Relaxed crystal structures

GdAgHg22Cd8S32 (P-42m), relaxed in r2SCAN+rVV10:
{"group": "P-42m", "cell": {"a": 11.789, "c": 11.769}, "sites": [["Gd", "1a", 0, 0, 0], ["Ag", "1d", 0.5, 0.5, 0], ["Hg", "2e", 0.5, 0, 0], ["Hg", "4n", 0.2501, 0.2501, 0.4996], ["Hg", "8o", 0.0035, 0.2579, 0.2552], ["Hg", "8o", 0.5028, 0.2554, 0.2467], ["Cd", "1c", 0, 0, 0.5], ["Cd", "1b", 0.5, 0.5, 0.5], ["Cd", "2f", 0.5, 0, 0.5], ["Cd", "4n", 0.2523, 0.2523, -0.0023], ["S", "4n", 0.1238, 0.1238, 0.3756], ["S", "4n", 0.3755, 0.3755, 0.3758], ["S", "8o", 0.6225, 0.1258, 0.3766], ["S", "4n", 0.376, 0.376, 0.8788], ["S", "4n", 0.1284, 0.1284, 0.8697], ["S", "8o", 0.6254, 0.1269, 0.8763]]}

Hg3CdS4 (I-42m), relaxed in r2SCANh:
{"group": "I-42m", "cell": {"a": 5.9, "c": 11.8}, "sites": [["Hg", "2a", 0, 0, 0], ["Hg", "4d", 0, 0.5, 0.25], ["Cd", "2b", 0, 0, 0.5], ["S", "8i", 0.2485, 0.2485, 0.3757]]}

EuHg23Cd8S32 (P-42m), relaxed in r2SCAN+rVV10:
{"group": "P-42m", "cell": {"a": 11.821, "c": 11.771}, "sites": [["Eu", "1a", 0, 0, 0], ["Hg", "1d", 0.5, 0.5, 0], ["Hg", "2e", 0.5, 0, 0], ["Hg", "4n", 0.2497, 0.2497, 0.5006], ["Hg", "8o", 0.0014, 0.2537, 0.2528], ["Hg", "8o", 0.4995, 0.2501, 0.251], ["Cd", "1c", 0, 0, 0.5], ["Cd", "1b", 0.5, 0.5, 0.5], ["Cd", "2f", 0.5, 0, 0.5], ["Cd", "4n", 0.2547, 0.2547, -0.0005], ["S", "4n", 0.1242, 0.1242, 0.3757], ["S", "4n", 0.3755, 0.3755, 0.3767], ["S", "8o", 0.6229, 0.1247, 0.3769], ["S", "4n", 0.3765, 0.3765, 0.8735], ["S", "4n", 0.1354, 0.1354, 0.8673], ["S", "8o", 0.6254, 0.1265, 0.876]]}

GdCuHg22Cd8S32 (P-42m), relaxed in r2SCAN+rVV10:
{"group": "P-42m", "cell": {"a": 11.75, "c": 11.736}, "sites": [["Gd", "1a", 0, 0, 0], ["Cu", "1d", 0.5, 0.5, 0], ["Hg", "2e", 0.5, 0, 0], ["Hg", "4n", 0.2514, 0.2514, 0.4983], ["Hg", "8o", 0.0031, 0.258, 0.2549], ["Hg", "8o", 0.5052, 0.2583, 0.2429], ["Cd", "1c", 0, 0, 0.5], ["Cd", "1b", 0.5, 0.5, 0.5], ["Cd", "2f", 0.5, 0, 0.5], ["Cd", "4n", 0.256, 0.256, -0.0023], ["S", "4n", 0.124, 0.124, 0.3755], ["S", "4n", 0.3763, 0.3763, 0.3742], ["S", "8o", 0.6216, 0.1276, 0.3752], ["S", "4n", 0.3865, 0.3865, 0.8899], ["S", "4n", 0.1304, 0.1304, 0.8714], ["S", "8o", 0.6251, 0.1272, 0.8763]]}

GdHg23Cd8PS31 (Cm), relaxed in r2SCAN+rVV10:
{"group": "Cm", "cell": {"a": 16.637, "b": 16.752, "c": 11.734, "beta": 89.53}, "sites": [["Gd", "2a", -0.023, 0, 0.0255], ["Hg", "2a", 0.4929, 0, 0], ["Hg", "4b", 0.2461, 0.2504, -0.0026], ["Cd", "2a", 0.2481, 0, 0.0024], ["Cd", "2a", 0.7449, 0, -0.0053], ["Cd", "4b", 0.002, 0.2554, -0.0017], ["Cd", "2a", -0.0009, 0, 0.4997], ["Cd", "2a", 0.4993, 0, 0.4999], ["Cd", "4b", 0.2471, 0.249, 0.505], ["Hg", "2a", 0.2495, 0, 0.5113], ["Hg", "2a", 0.7539, 0, 0.4977], ["Hg", "4b", 0.0045, 0.2502, 0.5038], ["Hg", "4b", 0.1352, 0.125, 0.2557], ["Hg", "4b", 0.3779, 0.125, 0.2553], ["Hg", "4b", 0.6285, 0.1222, 0.248], ["Hg", "4b", 0.8734, 0.1326, 0.2576], ["Hg", "4b", 0.121, 0.1112, 0.7716], ["Hg", "4b", 0.3707, 0.1259, 0.7485], ["Hg", "4b", 0.6241, 0.1229, 0.7481], ["Hg", "4b", 0.8775, 0.1317, 0.7417], ["P", "2a", 0.1155, 0, 0.9035], ["S", "2a", 0.3716, 0, 0.8735], ["S", "2a", 0.6212, 0, 0.8759], ["S", "2a", 0.8676, 0, 0.8636], ["S", "4b", 0.1246, 0.252, 0.8712], ["S", "4b", 0.3767, 0.2498, 0.8769], ["S", "2a", 0.126, 0, 0.3767], ["S", "2a", 0.3738, 0, 0.3795], ["S", "2a", 0.6257, 0, 0.3775], ["S", "2a", 0.8783, 0, 0.3693], ["S", "4b", 0.1275, 0.2524, 0.3737], ["S", "4b", 0.3746, 0.2475, 0.3843], ["S", "4b", 0.0036, 0.1358, 0.1338], ["S", "4b", 0.2559, 0.1265, 0.1243], ["S", "4b", 0.5019, 0.1236, 0.1264], ["S", "4b", 0.7541, 0.123, 0.1217], ["S", "4b", 0.0042, 0.1241, 0.6226], ["S", "4b", 0.2436, 0.1266, 0.6302], ["S", "4b", 0.4985, 0.1234, 0.6246], ["S", "4b", 0.7503, 0.1247, 0.6231]]}

LiGdHg22Cd8S32 (P-42m), relaxed in r2SCAN+rVV10:
{"group": "P-42m", "cell": {"a": 11.77, "c": 11.74}, "sites": [["Gd", "1a", 0, 0, 0], ["Li", "1d", 0.5, 0.5, 0], ["Hg", "2e", 0.5, 0, 0], ["Hg", "4n", 0.2512, 0.2512, 0.4992], ["Hg", "8o", 0.0032, 0.2582, 0.2558], ["Hg", "8o", 0.504, 0.2575, 0.2436], ["Cd", "1c", 0, 0, 0.5], ["Cd", "1b", 0.5, 0.5, 0.5], ["Cd", "2f", 0.5, 0, 0.5], ["Cd", "4n", 0.2533, 0.2533, -0.0026], ["S", "4n", 0.1242, 0.1242, 0.376], ["S", "4n", 0.376, 0.376, 0.3747], ["S", "8o", 0.6213, 0.1272, 0.3757], ["S", "4n", 0.3807, 0.3807, 0.8852], ["S", "4n", 0.129, 0.129, 0.8699], ["S", "8o", 0.6257, 0.1267, 0.8762]]}

LiHg22Cd8CmS32 (P-42m), relaxed in r2SCAN+rVV10:
{"group": "P-42m", "cell": {"a": 11.774, "c": 11.742}, "sites": [["Cm", "1a", 0, 0, 0], ["Li", "1d", 0.5, 0.5, 0], ["Hg", "2e", 0.5, 0, 0], ["Hg", "4n", 0.2512, 0.2512, 0.4993], ["Hg", "8o", 0.0033, 0.2586, 0.2561], ["Hg", "8o", 0.5038, 0.2575, 0.2436], ["Cd", "1c", 0, 0, 0.5], ["Cd", "1b", 0.5, 0.5, 0.5], ["Cd", "2f", 0.5, 0, 0.5], ["Cd", "4n", 0.2538, 0.2538, -0.0027], ["S", "4n", 0.1242, 0.1242, 0.3761], ["S", "4n", 0.3759, 0.3759, 0.3748], ["S", "8o", 0.6212, 0.1273, 0.3757], ["S", "4n", 0.381, 0.381, 0.885], ["S", "4n", 0.1302, 0.1302, 0.8687], ["S", "8o", 0.6257, 0.1267, 0.8762]]}

LiGdHg22Cd8S32 (P-42m), relaxed in r2SCAN:
{"group": "P-42m", "cell": {"a": 11.837, "c": 11.802}, "sites": [["Gd", "1a", 0, 0, 0], ["Li", "1d", 0.5, 0.5, 0], ["Hg", "2e", 0.5, 0, 0], ["Hg", "4n", 0.2513, 0.2513, 0.4995], ["Hg", "8o", 0.0033, 0.258, 0.2556], ["Hg", "8o", 0.5039, 0.2573, 0.244], ["Cd", "1c", 0, 0, 0.5], ["Cd", "1b", 0.5, 0.5, 0.5], ["Cd", "2f", 0.5, 0, 0.5], ["Cd", "4n", 0.2537, 0.2537, -0.0025], ["S", "4n", 0.1242, 0.1242, 0.3761], ["S", "4n", 0.3759, 0.3759, 0.375], ["S", "8o", 0.6217, 0.1267, 0.3756], ["S", "4n", 0.3802, 0.3802, 0.8841], ["S", "4n", 0.1289, 0.1289, 0.8707], ["S", "8o", 0.6256, 0.1267, 0.8762]]}

LiGdHg22Cd8S32 (P1), relaxed in r2SCAN+rVV10:
{"group": "P1", "cell": {"a": 11.767, "b": 11.771, "c": 11.741, "alpha": 89.97, "beta": 89.94, "gamma": 89.98}, "sites": [["Gd", "1a", 0.0008, 0.0005, -0.0001], ["Li", "1a", -0.0028, 0.2497, 0.2487], ["Hg", "1a", 0.5003, -0.0006, 0.0032], ["Hg", "1a", 0.0066, 0.4938, 0.0075], ["Hg", "1a", 0.5014, 0.4993, 0.0034], ["Hg", "1a", 0.2414, 0.2469, 0.4922], ["Hg", "1a", 0.7574, 0.256, 0.4919], ["Hg", "1a", 0.2504, 0.7503, 0.4964], ["Hg", "1a", 0.7491, 0.751, 0.4971], ["Hg", "1a", -0.004, 0.7428, 0.2532], ["Hg", "1a", 0.4992, 0.2501, 0.2505], ["Hg", "1a", 0.5008, 0.7471, 0.2477], ["Hg", "1a", 0.2504, 0.009, 0.2626], ["Hg", "1a", 0.7509, 0.0029, 0.2497], ["Hg", "1a", 0.2448, 0.4896, 0.2458], ["Hg", "1a", 0.7571, 0.4953, 0.2566], ["Hg", "1a", -0.0049, 0.2564, 0.7445], ["Hg", "1a", 0.0026, 0.7423, 0.7446], ["Hg", "1a", 0.4996, 0.2505, 0.7471], ["Hg", "1a", 0.498, 0.7483, 0.7501], ["Hg", "1a", 0.2572, -0.0023, 0.744], ["Hg", "1a", 0.7432, 0.0054, 0.7448], ["Hg", "1a", 0.2508, 0.5007, 0.7516], ["Hg", "1a", 0.7493, 0.4974, 0.7495], ["Cd", "1a", 0.0029, 0.0012, 0.4988], ["Cd", "1a", 0.5011, 0.0007, 0.4992], ["Cd", "1a", -0.0006, 0.4984, 0.4981], ["Cd", "1a", 0.5004, 0.4993, 0.5001], ["Cd", "1a", 0.2517, 0.2544, 0.0009], ["Cd", "1a", 0.7488, 0.2513, 0.0017], ["Cd", "1a", 0.252, 0.7473, 0.0015], ["Cd", "1a", 0.7479, 0.7469, -0.0018], ["S", "1a", 0.8764, 0.1327, 0.1285], ["S", "1a", 0.3735, 0.1254, 0.1245], ["S", "1a", 0.8735, 0.6244, 0.1219], ["S", "1a", 0.3726, 0.6224, 0.1266], ["S", "1a", 0.13, 0.8716, 0.1301], ["S", "1a", 0.6279, 0.8735, 0.1245], ["S", "1a", 0.1201, 0.3625, 0.1295], ["S", "1a", 0.6269, 0.3753, 0.1272], ["S", "1a", 0.8756, 0.124, 0.6231], ["S", "1a", 0.3749, 0.1269, 0.62], ["S", "1a", 0.8739, 0.6228, 0.622], ["S", "1a", 0.375, 0.6243, 0.623], ["S", "1a", 0.1247, 0.8751, 0.6239], ["S", "1a", 0.6228, 0.8745, 0.624], ["S", "1a", 0.126, 0.3774, 0.6244], ["S", "1a", 0.6262, 0.3736, 0.6216], ["S", "1a", 0.1131, 0.1301, 0.3691], ["S", "1a", 0.6257, 0.1252, 0.3761], ["S", "1a", 0.1263, 0.6224, 0.3747], ["S", "1a", 0.625, 0.6227, 0.3747], ["S", "1a", 0.3754, 0.3751, 0.3772], ["S", "1a", 0.887, 0.3709, 0.3694], ["S", "1a", 0.378, 0.8759, 0.3741], ["S", "1a", 0.8766, 0.8765, 0.3753], ["S", "1a", 0.1303, 0.1297, 0.8697], ["S", "1a", 0.6241, 0.1269, 0.877], ["S", "1a", 0.125, 0.6249, 0.8782], ["S", "1a", 0.6244, 0.624, 0.8745], ["S", "1a", 0.3766, 0.3751, 0.8755], ["S", "1a", 0.8743, 0.3755, 0.8776], ["S", "1a", 0.3743, 0.874, 0.8772], ["S", "1a", 0.8708, 0.8714, 0.8698]]}
